Relaxed point defects in InGeO3 (P-31m)

Each is one defect in a periodic cell, named by the atoms that it adds and removes. Nearby atoms may have rearranged, and its site needn't be the most stable one. Unless it was free, the lattice is the bulk crystal's, which may come from another functional.

Ge in place of one O atom (Ge17In16O47, charge +5, atomic moments summing to 0.8 μB), loosely relaxed in r2SCAN:
80
Lattice="-5.3161 -9.2078 0 -10.6323 0 0 0 0 -11.9182" pbc="T T T"
In -5.281 -6.182 -11.758
In -10.588 -3.026 -11.658
O -6.066 -1.441 -10.873
O -11.407 -7.763 -10.807
O -8.795 -6.038 -10.762
O -6.224 -4.594 -10.764
O -3.515 -3.156 -10.798
O -14.033 -6.172 -10.738
O -11.571 -4.622 -10.703
O -8.685 -3.043 -10.727
O -8.722 -9.204 -10.48
O -6.396 -7.744 -10.483
O -1.118 -1.488 -10.466
Ge -7.918 -4.581 -10.182
Ge -2.66 -4.607 -10.216
Ge -5.28 -0.016 -10.164
Ge -1.646 -0.001 -9.693
Ge -13.418 -7.851 -8.483
O -6.908 -9.205 -7.855
Ge -7.947 -4.639 -7.817
Ge -2.741 -4.634 -7.838
Ge -5.377 -0.04 -7.777
O -9.835 -7.769 -7.253
O -12.697 -6.318 -7.306
O -7.096 -6.137 -7.252
O -9.679 -4.728 -7.297
O -1.844 -3.179 -7.284
O -9.685 -1.465 -7.317
O -12.424 -9.03 -7.154
O -14.878 -7.816 -7.194
O -7.146 -3.172 -7.153
O -4.578 -1.524 -7.221
O -4.376 -4.578 -7.143
Ge -10.66 -0.055 -6.862
In -10.611 -3.178 -6.228
In -8.076 -7.619 -6.102
In -10.69 -6.182 -6.09
In -5.321 -6.088 -6.058
In -2.789 -1.662 -6.131
In -7.987 -1.604 -5.989
In -5.396 -3.108 -5.905
O -6.05 -8.068 -5.42
In -13.282 -7.671 -5.401
O -0.803 -1.293 -5.396
O -11.719 -4.652 -5.033
O -8.881 -6.109 -4.875
O -8.927 -3.181 -4.868
O -6.18 -1.4 -4.861
O -3.526 -0.034 -4.945
O -6.357 -4.681 -4.826
O -3.553 -3.108 -4.795
O -9.096 -0.111 -4.831
O -11.352 -7.732 -4.736
O -3.64 -6.028 -4.674
Ge -8.067 -4.641 -4.232
Ge -2.677 -4.551 -4.193
Ge -5.189 -0.04 -4.224
Ge -0.13 -0.121 -4.095
Ge -13.184 -4.569 -1.785
Ge -7.945 -4.631 -1.818
Ge -5.246 -0.016 -1.822
Ge -10.636 -0.01 -1.541
O -12.289 -6.05 -1.302
O -7.012 -3.166 -1.338
O -6.995 -0.012 -1.332
O -7.01 -6.061 -1.221
O -12.281 -3.138 -1.176
O -4.421 -1.48 -1.216
O -7.038 -9.201 -1.117
O -9.769 -7.779 -1.14
O -4.217 -4.708 -1.145
O -9.588 -4.506 -1.119
O -15.079 -7.795 -0.937
O -9.781 -1.392 -0.836
In -13.122 -7.61 -0.2
In -7.812 -1.623 -0.182
In -7.959 -7.568 -0.105
In -5.256 -3.156 -0.117
In -2.647 -1.624 -0.111
In -10.559 -6.061 -0.031

O in place of one Ge atom (Ge15In16O49, charge +2), loosely relaxed in r2SCAN:
80
Lattice="-5.3161 -9.2078 0 -10.6323 0 0 0 0 -11.9182" pbc="T T T"
In -10.628 -3.065 -11.816
In -2.654 -1.533 -11.817
O -14.14 -6.08 -10.851
O -11.542 -7.732 -10.778
O -6.24 -4.659 -10.781
O -8.966 -9.156 -10.74
O -8.782 -6.089 -10.747
O -11.609 -4.637 -10.724
O -3.526 -3.161 -10.717
O -8.759 -3.133 -10.732
O -11.526 -1.551 -10.673
O -6.194 -1.446 -10.746
O -14.54 -9.063 -10.559
O -5.895 -7.913 -10.56
Ge -10.665 -9.174 -10.15
O -5.216 -9.035 -10.192
Ge -13.311 -4.643 -10.153
Ge -7.925 -4.618 -10.147
Ge -2.682 -4.646 -7.754
Ge -10.691 -9.203 -7.745
Ge -7.942 -4.651 -7.747
O -7.131 -9.185 -7.311
O -9.707 -1.561 -7.312
O -9.657 -4.697 -7.215
O -1.818 -3.147 -7.218
O -4.555 -1.506 -7.222
O -12.361 -9.206 -7.092
O -9.812 -7.771 -7.121
O -12.464 -6.098 -7.131
O -7.109 -6.103 -7.099
O -4.364 -4.633 -7.131
O -7.145 -3.173 -7.122
O -4.531 -7.85 -7.008
Ge -0.096 -0.164 -6.987
In -10.605 -3.157 -6.122
In -2.749 -1.554 -6.125
In -10.644 -6.169 -5.956
In -5.34 -3.092 -5.961
In -13.27 -7.667 -5.904
In -8.009 -7.669 -5.943
In -5.322 -6.117 -5.909
In -7.956 -1.563 -5.943
O -0.664 -1.148 -5.255
O -8.844 -6.073 -4.773
O -3.498 -6.053 -4.758
O -11.586 -4.562 -4.844
O -8.879 -3.143 -4.812
O -3.479 -3.102 -4.842
O -6.154 -1.487 -4.776
O -3.602 -0.052 -4.817
O -14.224 -9.2 -4.72
O -11.46 -7.745 -4.735
O -6.171 -7.709 -4.723
O -6.299 -4.589 -4.745
Ge -8.007 -4.596 -4.191
Ge -2.64 -4.565 -4.221
Ge -5.294 -0.024 -4.191
Ge -5.269 -9.125 -4.093
Ge -7.982 -4.607 -1.781
Ge -13.242 -4.525 -1.812
Ge -5.311 -0.012 -1.778
Ge -10.64 -0.023 -1.68
O -12.402 -6.022 -1.27
O -4.323 -4.548 -1.259
O -15.1 -7.748 -1.165
O -9.826 -7.718 -1.201
O -7.125 -6.106 -1.194
O -7.083 -3.164 -1.198
O -12.407 -3.078 -1.17
O -7.036 -0.018 -1.189
O -6.989 -9.16 -1.071
O -9.651 -4.567 -1.127
O -9.747 -1.432 -1.077
O -4.441 -1.441 -1.134
In -13.249 -7.611 -0.135
In -5.28 -6.077 -0.136
In -8.042 -7.663 -0.038
In -10.633 -6.112 -0.004
In -5.288 -3.059 -0.002
In -7.927 -1.589 -0.035
